Relaxed structures: amorphous Ti63Hf20La17 oxide

A learned potential made each cell by melting and quenching, and DFT then relaxed it at 0 K.

A cell of the glass, with its volume free (Hf7La6O67Ti22), relaxed in r2SCAN+rVV10:
102
Lattice="10.8275 0 0 0 10.8275 0 0 0 10.8275" pbc="T T T"
O 2.139 6.508 0.036
O 8.15 4.956 0.294
O 3.154 9.106 0.406
Hf 6.862 10.168 0.542
O 3.098 1.531 0.605
Ti 7.01 6.46 0.61
O 9.011 10.014 0.681
Ti 7.513 3.134 0.838
O 5.703 3.318 0.956
Ti 1.666 8.056 0.971
O 10.627 1.292 1.232
O 9.586 7.021 1.208
O 7.081 8.241 1.153
O 7.572 1.315 1.406
Ti 9.764 5.23 1.481
Hf 1.583 2.605 1.585
O 0.46 4.219 1.942
O 8.643 3.673 2.225
O 0.95 9.656 2.259
O 6.701 6.166 2.472
O 2.942 3.607 2.586
O 6.559 10.072 2.629
O 1.415 7.304 2.656
Ti 10.794 0.256 2.818
Ti 6.885 7.987 3.079
La 5.09 4.188 3.157
Ti 7.438 0.785 3.304
O 1.209 1.559 3.352
O 3.767 6.085 3.372
O 9.11 0.345 3.619
O 9.758 5.508 3.563
La 1.436 5.147 3.844
O 8.446 7.936 3.811
O 7.164 2.691 4.028
Ti 1.324 8.709 3.973
Ti 8.659 4.006 4.104
O 5.649 7.968 4.492
O 3.007 8.596 4.53
O 0.551 10.416 4.68
O 6.521 0.428 4.862
Ti 4.116 6.811 4.891
O 4.614 2.76 4.997
O 9.865 3.064 5.024
O 0.408 7.602 5.15
O 7.818 5.273 5.205
Ti 1.448 1.272 5.325
Hf 9.278 6.869 5.326
O 1.784 3.133 5.49
O 5.168 5.465 5.65
Ti 6.099 2.06 5.748
La 4.873 9.876 5.653
O 2.623 6.018 5.764
O 0.028 5.375 6.118
O 2.685 0.216 6.196
O 8.793 8.564 6.338
Ti 10.782 3.614 6.6
O 0.408 1.484 6.823
O 5.078 1.095 6.942
O 6.339 3.588 6.864
Ti 6.763 5.451 6.878
La 3.584 3.875 6.977
La 9.5 10.617 7.042
Hf 1.365 7.032 7.072
O 7.669 1.493 7.248
O 6.636 9.757 7.228
O 8.496 6.36 7.288
O 3.1 8.305 7.263
O 0.743 9.055 7.427
O 5.957 6.937 7.673
Ti 2.275 9.948 7.686
O 9.393 3.685 7.827
O 1.313 3.668 8.021
Hf 7.608 8.18 8.087
O 2.669 5.916 8.328
Ti 7.502 2.91 8.39
Hf 5.956 0.248 8.622
O 0.217 6.272 8.578
O 7.219 4.772 8.679
O 4.04 10.069 8.726
O 3.25 2.013 8.865
Ti 1.341 2.018 8.974
O 9.19 9.175 8.951
Hf 9.192 5.375 9.113
O 10.384 1.096 9.215
O 5.893 2.402 9.217
O 1.781 0.041 9.303
La 4.248 7.507 9.376
O 6.327 9.073 9.65
O 7.706 0.407 9.728
Ti 1.564 5.151 9.723
O 8.226 7.08 9.834
O 3.538 4.251 10.095
O 8.527 2.729 10.165
Ti 4.345 2.749 10.363
O 1.238 3.091 10.4
Ti 3.341 10.746 10.401
Ti 9.322 0.973 10.592
O 10.587 5.049 10.55
O 0.458 8.576 10.587
O 5.184 0.372 10.683
Ti 9.5 8.43 10.659
O 5.468 6.213 10.751

A cell of the glass, with its volume free (Hf7La6O67Ti22), relaxed in r2SCAN+rVV10:
102
Lattice="10.7282 0 0 0 10.7282 0 0 0 10.7282" pbc="T T T"
O 5.621 0.49 0.239
O 8.913 4.058 0.393
O 1.781 2.11 0.475
O 6.565 3.054 0.481
O 8.899 6.984 0.677
Hf 1.735 6.964 1.011
Ti 8.161 2.138 1.1
O 2.467 4.888 1.084
O 6.403 8.999 1.059
O 9.943 1.588 1.167
Ti 9.801 5.484 1.434
O 6.268 5.807 1.469
La 9.106 9.292 1.732
O 3.762 0.104 1.861
O 7.659 0.572 2.058
Ti 0.866 2.097 2.079
O 0.914 8.676 2.108
Ti 5.819 0.202 2.197
O 10.687 3.765 2.396
O 0.433 6.208 2.424
O 3.105 6.967 2.458
O 7.816 3.111 2.737
Ti 6.641 4.702 2.773
La 5.23 7.666 2.784
O 2.514 2.598 2.973
O 1.254 0.469 3.052
O 8.638 5.384 3.103
O 5.208 1.545 3.307
O 5.027 4.042 3.265
O 7.925 8.061 3.299
Ti 3.153 0.884 3.483
La 2.196 4.916 3.5
O 5.911 9.772 3.559
Ti 1.165 9.359 3.708
Ti 9.267 3.539 3.882
O 6.366 6.009 4.213
O 3.106 9.777 4.179
O 10.135 9.331 4.278
O 0.075 2.584 4.482
Ti 8.064 6.826 4.493
Ti 4.952 2.819 4.732
O 8.464 2.057 4.935
O 3.603 1.537 5.185
O 4.203 7.14 5.17
O 1.598 8.268 5.346
O 3.572 4.089 5.363
La 7.285 10.367 5.375
O 8.774 4.464 5.478
O 9.699 6.861 5.474
O 6.061 4.051 5.746
Ti 3.447 8.801 5.833
Ti 10.127 1.682 5.925
O 7.282 7.939 5.906
O 0.913 4.854 6.014
Ti 4.93 5.623 5.957
O 0.208 0.098 6.084
O 5.974 1.641 6.087
O 5.144 9.774 6.244
Hf 10.553 8.587 6.318
Hf 7.614 3.13 6.729
Ti 10.072 5.432 6.695
O 2.872 10.345 6.793
Ti 4.443 0.718 6.907
Hf 2.326 3.793 7.052
O 8.562 1.358 7.225
O 0.538 2.487 7.192
O 8.909 9.389 7.288
O 3.604 5.394 7.36
O 5.874 6.324 7.369
O 2.995 1.979 7.608
O 3.379 8.04 7.718
Hf 1.391 0.594 7.753
O 10.659 6.848 7.771
Ti 7.041 7.958 7.769
O 9.137 4.266 7.918
O 0.922 9.199 7.946
O 6.58 3.287 8.48
O 5.002 0.778 8.645
O 8.214 6.932 8.628
O 6.898 9.658 8.648
Ti 4.21 6.616 8.702
Ti 8.826 10.667 8.803
O 10.411 0.781 8.981
O 1.914 4.091 9.036
Ti 2.304 8.789 9.177
O 5.737 7.576 9.398
O 2.107 10.704 9.515
Hf 9.978 7.444 9.64
Ti 6.108 2.023 9.729
La 10.496 3.094 9.66
O 4.585 5.093 9.81
O 7.937 1.308 9.968
La 7 5.267 9.99
O 2.926 7.046 9.97
O 9.174 9.325 10.065
O 3.931 9.388 10.242
Ti 5.764 9.378 10.154
O 4.234 2.565 10.337
Ti 3.173 4.076 10.398
O 0.924 8.345 10.378
O 0.193 5.808 10.577
Hf 3.493 0.735 10.7

A cell of the glass, with its volume free (Hf7La6O67Ti22), relaxed in r2SCAN+rVV10:
102
Lattice="10.7365 0 0 0 10.7365 0 0 0 10.7365" pbc="T T T"
O 8.997 3.348 0.036
Ti 7.636 9.216 0.146
O 0.677 5.138 0.236
Hf 3.965 2.113 0.431
La 3.416 8.821 0.361
O 7.468 5.398 0.637
O 5.177 3.759 0.7
O 8.242 0.068 0.83
O 0.854 8.438 0.766
O 3.038 0.344 0.918
O 9.861 6.78 1.216
O 0.266 2.855 1.252
O 2.876 5.304 1.332
O 5.879 9.703 1.408
O 7.73 8.052 1.712
O 7.41 2.602 1.832
Ti 1.616 3.989 1.912
Ti 6.711 0.767 1.995
Ti 9.251 3.059 2.045
O 2.992 2.898 2.109
Ti 8.216 6.231 2.091
O 4.399 7.287 2.091
O 4.968 1.395 2.34
Ti 10.617 8.086 2.415
Ti 5.994 8.138 2.487
O 10.373 9.823 2.804
Ti 3.318 0.377 2.855
O 9.201 4.707 2.873
O 3.129 9.32 2.887
La 5.053 4.272 2.966
O 6.691 6.301 3.217
O 1.71 1.01 3.286
O 9.662 1.909 3.345
O 1.175 7.169 3.353
Ti 3.066 7.296 3.495
O 9.29 7.215 3.627
O 7.306 0.387 3.679
O 1.071 4.37 3.683
Ti 0.085 0.589 3.858
O 3.399 5.629 4.035
O 5.886 8.81 4.125
Hf 10.386 5.725 4.428
O 4.23 0.393 4.675
O 6.218 2.893 4.733
O 3.57 3.112 4.685
O 3.504 7.921 5.162
Ti 2.305 4.354 5.276
Ti 4.511 9.443 5.446
Ti 7.657 0.287 5.519
Ti 4.86 2.084 5.5
La 7.364 7.316 5.497
O 0.313 0.648 5.579
O 9.337 4.676 5.752
O 1.055 5.871 5.925
O 8.527 9.508 5.933
O 8.746 1.529 6.219
O 0.741 8.823 6.179
O 6.149 5.436 6.294
O 1.393 3.285 6.416
O 9.508 7.024 6.36
O 6.151 0.798 6.596
O 5.824 8.916 6.644
La 7.531 3.492 6.75
O 3.327 5.063 6.774
O 3.318 9.775 6.856
O 4.729 2.972 7.136
Ti 10.055 8.792 7.075
Hf 10.613 1.558 7.321
La 2.341 7.521 7.331
Hf 10.375 5.422 7.457
O 1.952 1.344 7.696
Ti 4.956 5.367 7.661
O 9.789 3.497 8.042
O 7.441 7.336 8.02
Hf 2.804 3.219 8.091
O 10.123 10.47 8.109
O 4.628 7.086 8.161
O 0.177 7.486 8.415
Ti 2.977 10.711 8.367
Ti 5.987 8.455 8.476
O 1.272 4.709 8.609
Hf 5.962 0.824 8.753
O 7.223 2.343 8.787
O 6.669 4.881 8.93
O 3.987 1.546 9.093
O 4.615 9.802 9.128
O 7.116 9.946 9.093
O 3.991 4.639 9.173
O 1.906 9.719 9.338
O 9.405 5.793 9.351
O 0.195 1.828 9.457
Ti 7.613 6.311 9.577
Ti 10.656 3.546 9.945
O 2.202 6.974 9.888
O 6.367 7.702 10.239
O 9.195 8.542 10.249
O 2.333 3.178 10.255
Ti 2.571 5.211 10.275
Ti 0.154 7.017 10.324
La 10.6 10.547 10.505
Hf 6.956 3.357 10.553
O 5.956 1.417 10.731

A cell of the glass, with its volume free (Hf7La6O67Ti22), relaxed in r2SCAN+rVV10:
102
Lattice="10.889 0 0 0 10.889 0 0 0 10.889" pbc="T T T"
O 1.114 10.049 0.045
O 9.642 5.513 0.236
Ti 2.225 0.738 0.329
O 6.972 5.313 0.305
Hf 0.844 6.133 0.327
O 8.29 8.815 0.399
O 1.098 2.017 0.48
O 4.627 6.92 0.503
O 6.093 3.015 0.56
O 2.552 4.833 0.58
Ti 10.269 9.305 0.599
O 4.027 1.207 0.705
Ti 8.141 6.751 0.798
O 9.054 2.86 0.895
O 9.685 0.241 1.018
O 6.203 0.092 1.229
O 2.005 7.562 1.318
O 3.684 9.406 1.318
Ti 7.647 3.875 1.389
O 6.796 7.549 1.917
Ti 7.011 9.389 1.927
O 9.655 7.323 2.135
O 0.588 5.184 2.168
Ti 1.949 9.201 2.237
O 2.24 0.273 2.28
Ti 2.576 4.596 2.402
O 8.245 5.379 2.397
O 0.085 9.373 2.403
Hf 4.409 0.213 2.511
La 10.867 1.778 2.544
O 4.575 4.719 2.466
O 2.048 2.999 3.018
O 7.183 3.105 3.041
La 4.591 7.208 3.002
Ti 9.973 5.602 3.113
O 5.553 9.423 3.136
O 8.298 9.709 3.169
O 4.481 2.044 3.424
O 2.635 5.86 3.733
Ti 9.708 8.494 3.725
O 2.658 8.684 3.75
O 9.75 3.882 3.885
Hf 5.43 3.69 4.013
O 9.091 1.218 4.068
O 6.428 0.469 4.556
Ti 8.456 2.844 4.589
O 10.221 6.741 4.596
O 3.506 0.166 4.693
O 0.802 1.15 4.76
Hf 2.61 2.164 4.797
O 10.49 9.591 4.942
O 8.213 8.107 4.975
Ti 7.517 9.913 5.086
O 5.059 5.773 5.173
O 3.965 3.559 5.406
O 6.921 3.521 5.516
O 1.425 3.843 5.499
Ti 5.064 0.061 5.674
Ti 10.076 0.649 5.703
Hf 2.812 5.264 5.699
La 1.839 9.499 5.845
O 6.014 9.36 6.105
O 9.385 2.384 6.294
Ti 9.141 7.038 6.302
O 2.145 7.179 6.275
O 8.434 10.754 6.331
O 7.78 5.953 6.692
O 5.259 1.409 6.831
Ti 5.976 5.752 6.821
O 2.549 1.867 6.956
O 0.328 0.153 7.091
O 3.916 10.2 7.237
O 10.374 6.062 7.433
O 9.134 8.357 7.523
La 0.555 3.311 7.636
La 7.141 2.581 7.705
O 2.425 5.042 7.685
O 5.216 7.151 7.71
Ti 3.701 1.075 8.039
Ti 5.26 8.933 8.021
O 5.747 4.492 8.07
Hf 1.36 6.757 8.092
O 1.196 8.892 8.176
O 6.853 9.404 8.761
O 8.953 3.803 8.871
Ti 0.639 10.504 8.852
O 10.762 1.546 9.078
Ti 8.458 8.723 9.176
O 2.377 0.516 9.264
O 4.812 1.991 9.263
Ti 9.457 5.45 9.273
O 0.479 5.187 9.419
O 4.297 9.092 9.532
O 8.182 6.896 9.595
O 9.729 10.139 9.564
O 7.421 1.254 9.748
O 2.401 6.923 9.801
Hf 9.317 1.406 10.373
La 4.726 4.825 10.393
O 10.671 7.808 10.466
Ti 5.785 1.414 10.766
Ti 3.452 8.095 10.823

A cell of the glass, with its volume free (Hf7La6O67Ti22), relaxed in r2SCAN+rVV10:
102
Lattice="10.8198 0 0 0 10.8198 0 0 0 10.8198" pbc="T T T"
O 7.494 10.259 0.039
O 8.236 3.293 0.283
Ti 7.141 6.367 0.335
O 2.969 7.983 0.27
O 1.764 0.695 0.395
Ti 3.415 1.664 0.366
O 5.203 6.679 0.551
O 10.341 8.965 0.686
O 0.269 4.068 0.927
Ti 1.126 5.614 0.893
O 4.782 3.188 1.131
O 8.358 7.646 1.056
O 2.901 5.222 1.173
Ti 0.622 2.272 1.34
Ti 5.985 10.554 1.282
O 10.015 0.703 1.359
O 6.953 1.447 1.392
Ti 6.736 3.427 1.384
O 4.326 0.607 1.824
O 2.382 2.587 1.809
O 7.254 5.393 1.875
O 0.593 6.648 2.303
O 5.954 9.291 2.477
La 4.031 7.577 2.562
Ti 3.639 3.882 2.748
Hf 9.864 8.092 2.668
O 4.775 5.261 2.99
O 0.042 2.145 3.076
O 0.447 9.72 3.055
O 6.916 3.43 3.203
O 8.753 9.721 3.155
Ti 9.8 0.477 3.332
O 2.18 4.489 3.634
Ti 4.042 0.626 3.678
O 8.336 6.992 3.728
O 4.396 2.519 3.831
Hf 6.657 5.567 3.858
O 3.349 9.682 3.96
Ti 1.217 6.081 4.229
O 8.314 1.315 4.287
O 2.337 1.074 4.39
O 10.523 4.801 4.435
O 2.648 7.16 4.353
O 5.656 7.284 4.452
Ti 1.533 10.224 4.458
O 5.639 0.408 4.588
O 10.691 7.516 4.657
La 7.086 9.083 4.7
Hf 6.36 2.342 4.766
O 10.582 0.364 5.037
La 1.067 2.967 5.151
O 7.852 4.811 5.253
O 5.53 4.136 5.433
Hf 9.311 6.055 5.388
O 1.49 5.353 5.969
Ti 8.896 1.194 6.103
O 1.641 9.518 6.092
La 3.677 8.32 6.242
O 8.29 7.705 6.318
O 7.274 2.026 6.545
O 4.013 6.165 6.836
O 8.476 10.429 6.769
O 10.236 2.21 6.891
Ti 5.061 4.712 7.028
O 4.437 1.183 7.062
La 10.47 8.849 7.134
O 3.273 3.811 7.168
O 6.07 8.715 7.172
O 10.002 6.217 7.372
Ti 2.294 5.459 7.559
O 1.652 7.283 7.685
O 6.685 5.632 7.786
Ti 7.243 7.473 7.839
O 1.755 1.801 8.004
La 6.17 0.246 8.159
Ti 3.555 2.214 8.23
Ti 0.221 2.677 8.534
O 5.294 3.576 8.566
O 9.377 3.84 8.586
O 0.937 4.413 8.557
O 3.725 8.524 8.689
O 8.865 8.174 8.788
Ti 10.115 5.512 8.97
Hf 7.411 3.899 9.086
O 7.496 1.832 9.161
O 3.22 5.953 9.309
O 1.054 9.346 9.305
Ti 2.075 7.809 9.462
O 4.375 1.145 9.694
O 6.641 7.821 9.728
O 9.578 10.541 9.65
O 8.423 5.718 9.876
O 2.975 3.143 10.055
O 10.599 1.954 10.173
O 0.562 6.508 10.164
Ti 4.734 8.137 10.155
Ti 8.671 8.883 10.449
Hf 4.203 4.698 10.482
O 6.259 4.631 10.582
Ti 0.306 10.423 10.635
O 5.045 9.756 10.738
Hf 8.54 1.293 10.796

A cell of the glass, with its volume free (Hf7La6O67Ti22), relaxed in r2SCAN+rVV10:
102
Lattice="10.7277 0 0 0 10.7277 0 0 0 10.7277" pbc="T T T"
O 5.92 6.624 0.078
O 10.366 6.632 0.11
O 6.103 4.055 0.361
O 5.188 1.684 0.535
La 8.039 5.851 0.519
La 5.963 10.108 0.565
O 7.658 1.262 0.96
O 0.182 2.55 1.21
O 1.777 7.224 1.23
Hf 4.806 5.43 1.43
O 4.102 8.568 1.436
Ti 2.159 9.148 1.381
O 0.274 9.081 1.542
Hf 2.206 2.384 1.63
Ti 6.792 2.632 1.634
O 8.375 3.775 1.662
La 9.482 0.084 1.8
O 3.103 4.192 1.817
Ti 10.674 7.251 1.77
O 1.927 0.386 2.211
O 8.74 7.532 2.185
Ti 10.064 3.444 2.536
O 10.357 5.366 2.518
O 6.023 6.976 2.532
O 5.568 4.004 2.776
O 7.249 9.639 2.8
O 6.288 1.499 3.17
O 3.653 1.948 3.224
O 3.633 6.302 3.172
Ti 4.408 8.019 3.2
O 9.306 1.905 3.32
O 1.329 3.251 3.334
O 4.67 10.175 3.294
Ti 7.416 7.833 3.456
O 2.482 8.952 3.531
Ti 3.092 0.224 3.665
Ti 2.664 4.73 3.67
O 0.208 7.368 3.829
Ti 5.257 2.744 4.069
O 10.369 9.96 4.058
Ti 9.879 5.82 4.398
O 8.081 6.154 4.402
Hf 6.301 10.438 4.527
O 9.828 3.97 4.621
O 5.674 8.325 4.556
O 7.13 3.394 4.716
Ti 1.012 8.666 4.727
O 3.714 3.975 4.948
O 1.415 5.258 4.945
Ti 8.77 2.46 5.08
O 7.936 9.059 5.227
O 2.627 0.44 5.401
O 7.763 0.825 5.469
O 5.289 1.615 5.635
Ti 9.464 10.26 5.584
La 1.324 2.535 5.684
O 5.493 5.722 5.661
O 10.166 1.256 5.8
Ti 7.017 4.908 5.863
O 2.018 7.717 6.033
O 10.088 6.389 6.174
O 0.085 9.277 6.386
O 5.256 10.113 6.427
Ti 1.088 5.673 6.75
O 8.507 2.951 6.89
Ti 3.982 0.684 6.998
O 3.199 2.603 7.142
O 6.092 3.702 7.119
Hf 4.337 4.616 7.05
O 7.728 6.108 7.063
La 6.39 8.111 7.101
O 0.348 4.123 7.222
Hf 6.883 1.687 7.267
O 2.558 5.226 7.806
Hf 1.655 8.68 7.775
O 8.195 0.133 7.971
Ti 9.281 6.526 7.975
O 2.634 10.469 7.963
O 4.983 6.37 8.084
O 1 1.873 8.303
O 0.529 6.842 8.29
O 5.143 1.259 8.377
O 8.622 8.14 8.436
Ti 2.304 3.204 8.908
La 9.642 2.966 9.021
O 0.284 9.532 8.953
O 4.157 3.733 9.105
O 7.242 2.454 9.173
O 8.96 5.212 9.188
O 2.738 7.756 9.187
Ti 9.114 9.888 9.204
O 5.453 8.803 9.285
Ti 1.228 0.441 9.497
Ti 4.59 7.216 9.619
Ti 5.518 2.693 9.788
O 1.176 4.287 9.871
O 10.198 0.702 10.115
Hf 1.592 6.259 10.081
O 2.41 1.943 10.334
O 2.303 10.061 10.625
O 3.533 5.888 10.658
O 8.225 9.581 10.7
